Relaxed structures: P4/nmm NdOBr(001) on Pa-3 ZnSe2(100)

5 cells of NdOBr(001) on 2 of ZnSe2(100), with [2-10] along [011]; the film is strained by −1.9% and −1.9% in the plane and +3.6% along its normal. The learned potential PET-MAD placed the film on the substrate, for up to three pairs of terminations. DFT then relaxed up to 6 Å on each side of the interface, with the rest of the substrate held and the rest of the film rigid, and the same atoms of each slab alone.

The interface (30 Br, 30 Nd, 30 O, 64 Se and 32 Zn atoms), relaxed in r2SCAN+rVV10:
186
Lattice="6.2798 6.2798 0 -6.2798 6.2798 0 0 0 61.44" pbc="T T F"
Se -0.696 0.822 6.696
Se -2.44 3.956 6.693
Se 3.84 3.956 6.693
Se -0.696 7.102 6.696
Zn -0.212 3.19 7.664
Zn -2.92 6.321 7.658
Zn 3.36 6.321 7.658
Zn -0.212 9.47 7.664
Se 2.442 2.524 7.983
Se -5.579 5.669 7.985
Se 0.701 5.669 7.985
Se 2.442 8.804 7.983
Se -0.703 2.444 9.973
Se -2.431 5.583 9.974
Se 3.848 5.583 9.974
Se -0.703 8.723 9.973
Zn 3.076 3.109 10.49
Zn -6.205 6.249 10.492
Zn 0.075 6.249 10.492
Zn 3.076 9.389 10.49
Se 0.694 3.829 11.276
Se -3.827 6.971 11.275
Se 2.453 6.971 11.275
Se 0.694 10.109 11.276
Se -0.683 0.683 13.03
Se -2.457 3.823 13.03
Se 3.823 3.823 13.03
Se -0.683 6.963 13.03
Zn 0 3.14 13.713
Zn -3.14 6.28 13.713
Zn 3.14 6.28 13.713
Zn 0 9.42 13.713
Se 2.457 2.457 14.396
Se -5.597 5.597 14.396
Se 0.683 5.597 14.396
Se 2.457 8.736 14.396
Se -0.683 2.457 16.17
Se -2.457 5.596 16.17
Se 3.823 5.596 16.17
Se -0.683 8.737 16.17
Zn 0 0 16.853
Zn -3.14 3.14 16.853
Zn 3.14 3.14 16.853
Zn 0 6.28 16.853
Se 0.683 3.823 17.536
Se -3.823 6.963 17.536
Se 2.457 6.963 17.536
Se 0.683 10.103 17.536
Se -0.683 0.683 19.31
Se -2.457 3.823 19.31
Se 3.823 3.823 19.31
Se -0.683 6.963 19.31
Zn 0 3.14 19.993
Zn -3.14 6.28 19.993
Zn 3.14 6.28 19.993
Zn 0 9.42 19.993
Se 2.457 2.457 20.676
Se -5.597 5.597 20.676
Se 0.683 5.597 20.676
Se 2.457 8.736 20.676
Se -0.683 2.457 22.45
Se -2.457 5.596 22.45
Se 3.823 5.596 22.45
Se -0.683 8.737 22.45
Zn 0 0 23.133
Zn -3.14 3.14 23.133
Zn 3.14 3.14 23.133
Zn 0 6.28 23.133
Se 0.683 3.823 23.816
Se -3.823 6.963 23.816
Se 2.457 6.963 23.816
Se 0.683 10.103 23.816
Se -0.694 0.696 25.599
Se -2.443 3.828 25.593
Se 3.826 3.838 25.591
Se -0.699 6.968 25.586
Zn -0.079 9.392 26.333
Zn -0.082 3.099 26.416
Zn -3.074 6.235 26.357
Zn 3.224 6.256 26.398
Se 2.424 2.434 26.879
Se -5.57 5.583 26.898
Se 0.715 5.588 26.886
Se 2.416 8.735 26.893
Se -0.75 8.773 28.846
Se -0.661 2.514 28.922
Se -2.453 5.587 28.882
Se 3.853 5.702 28.895
Zn 2.937 3.137 29.194
Zn -6.038 6.34 29.217
Zn 0.266 6.34 29.195
Zn 2.789 9.521 29.212
Se 0.763 3.981 30.149
Se -3.8 7.045 30.189
Se 2.454 7.16 30.169
Se 0.562 10.213 30.214
Br -1.062 3.618 33.303
Br -4.733 4.923 33.337
Br 4.083 6.121 33.299
Br 0.242 7.395 33.255
Br -3.516 8.712 33.311
Nd 0.254 1.128 34.928
Nd 1.513 4.893 34.913
Nd -2.257 6.151 34.92
Nd 2.774 8.663 34.919
Nd -0.998 9.923 34.918
O -1.629 1.753 36.135
O 0.883 3.016 36.127
O -2.883 4.267 36.136
O 3.396 4.269 36.129
O -0.371 5.523 36.121
O -4.138 6.783 36.133
O 2.14 6.776 36.117
O -1.626 8.037 36.124
O 0.887 9.288 36.122
O -0.369 11.802 36.137
Nd -0.999 3.641 37.342
Nd -4.766 4.894 37.342
Nd 4.022 6.149 37.342
Nd 0.258 7.407 37.334
Nd -3.51 8.665 37.339
Br 0.257 1.127 38.901
Br 1.513 4.895 38.901
Br -2.255 6.151 38.901
Br 2.769 8.663 38.901
Br -0.999 9.919 38.901
Br -0.998 3.638 41.125
Br -4.766 4.894 41.125
Br 4.025 6.15 41.125
Br 0.258 7.406 41.125
Br -3.51 8.662 41.125
Nd 0.256 1.126 42.684
Nd 1.512 4.894 42.684
Nd -2.256 6.15 42.684
Nd 2.768 8.662 42.684
Nd -1 9.918 42.684
O -1.627 1.756 43.899
O 0.884 3.01 43.898
O -2.884 4.266 43.898
O 3.397 4.268 43.899
O -0.371 5.523 43.899
O -4.139 6.779 43.899
O 2.14 6.778 43.898
O -1.628 8.034 43.898
O 0.885 9.291 43.899
O -0.372 11.802 43.898
Nd -1 3.639 45.112
Nd -4.768 4.895 45.112
Nd 4.024 6.151 45.112
Nd 0.256 7.407 45.112
Nd -3.512 8.663 45.112
Br 0.257 1.127 46.67
Br 1.513 4.895 46.67
Br -2.255 6.151 46.67
Br 2.769 8.663 46.67
Br -0.999 9.919 46.67
Br -0.998 3.638 48.894
Br -4.766 4.894 48.894
Br 4.025 6.15 48.894
Br 0.258 7.406 48.894
Br -3.51 8.662 48.894
Nd 0.256 1.128 50.473
Nd 1.511 4.896 50.473
Nd -2.256 6.152 50.473
Nd 2.768 8.664 50.473
Nd -1 9.92 50.473
O -1.623 1.758 51.744
O 0.888 3.015 51.743
O -2.88 4.271 51.743
O 3.401 4.27 51.744
O -0.366 5.526 51.744
O -4.134 6.782 51.744
O 2.144 6.783 51.743
O -1.624 8.039 51.743
O 0.889 9.294 51.744
O -0.368 11.806 51.743
Nd -0.999 3.642 53.011
Nd -4.767 4.898 53.011
Nd 4.025 6.154 53.011
Nd 0.257 7.41 53.011
Nd -3.511 8.666 53.011
Br 0.256 1.132 54.67
Br 1.512 4.9 54.67
Br -2.256 6.156 54.67
Br 2.768 8.668 54.67
Br -1 9.924 54.67

The strained slab of P4/nmm NdOBr(001) alone (30 Br, 30 Nd and 30 O atoms), relaxed in r2SCAN+rVV10:
90
Lattice="6.2798 6.2798 0 -6.2798 6.2798 0 0 0 34.56" pbc="T T F"
Br -1.005 3.628 6.657
Br -4.773 4.884 6.657
Br 4.019 6.14 6.657
Br 0.251 7.396 6.657
Br -3.517 8.652 6.657
Nd 0.251 1.116 8.292
Nd 1.507 4.884 8.292
Nd -2.261 6.14 8.292
Nd 2.763 8.652 8.292
Nd -1.005 9.908 8.292
O -1.633 1.744 9.501
O 0.879 3 9.501
O -2.889 4.256 9.501
O 3.391 4.256 9.501
O -0.377 5.512 9.501
O -4.145 6.768 9.501
O 2.135 6.768 9.501
O -1.633 8.024 9.501
O 0.879 9.28 9.501
O -0.377 11.792 9.501
Nd -1.005 3.628 10.714
Nd -4.773 4.884 10.714
Nd 4.019 6.14 10.714
Nd 0.251 7.396 10.714
Nd -3.517 8.652 10.714
Br 0.252 1.115 12.284
Br 1.508 4.883 12.284
Br -2.26 6.139 12.284
Br 2.764 8.651 12.284
Br -1.004 9.907 12.284
Br -1.004 3.626 14.507
Br -4.771 4.882 14.507
Br 4.02 6.138 14.507
Br 0.252 7.394 14.507
Br -3.515 8.65 14.507
Nd 0.251 1.115 16.067
Nd 1.507 4.883 16.067
Nd -2.261 6.139 16.067
Nd 2.763 8.651 16.067
Nd -1.005 9.907 16.067
O -1.632 1.744 17.282
O 0.879 2.999 17.281
O -2.889 4.255 17.281
O 3.392 4.256 17.282
O -0.376 5.512 17.282
O -4.144 6.768 17.282
O 2.135 6.767 17.281
O -1.633 8.023 17.281
O 0.88 9.28 17.282
O -0.377 11.79 17.281
Nd -1.005 3.628 18.495
Nd -4.773 4.884 18.495
Nd 4.019 6.14 18.495
Nd 0.251 7.395 18.495
Nd -3.517 8.651 18.495
Br 0.252 1.115 20.053
Br 1.508 4.883 20.053
Br -2.26 6.139 20.053
Br 2.764 8.651 20.053
Br -1.004 9.907 20.053
Br -1.004 3.626 22.277
Br -4.771 4.882 22.277
Br 4.02 6.138 22.277
Br 0.252 7.394 22.277
Br -3.515 8.65 22.277
Nd 0.25 1.116 23.855
Nd 1.506 4.884 23.855
Nd -2.261 6.14 23.855
Nd 2.762 8.652 23.855
Nd -1.006 9.908 23.855
O -1.628 1.746 25.127
O 0.883 3.003 25.126
O -2.885 4.259 25.126
O 3.396 4.258 25.127
O -0.372 5.514 25.127
O -4.139 6.77 25.127
O 2.139 6.771 25.126
O -1.629 8.027 25.126
O 0.884 9.282 25.127
O -0.373 11.795 25.126
Nd -1.004 3.631 26.393
Nd -4.772 4.887 26.393
Nd 4.02 6.142 26.393
Nd 0.252 7.398 26.393
Nd -3.516 8.654 26.393
Br 0.251 1.12 28.053
Br 1.507 4.888 28.053
Br -2.261 6.144 28.053
Br 2.763 8.656 28.053
Br -1.005 9.912 28.053
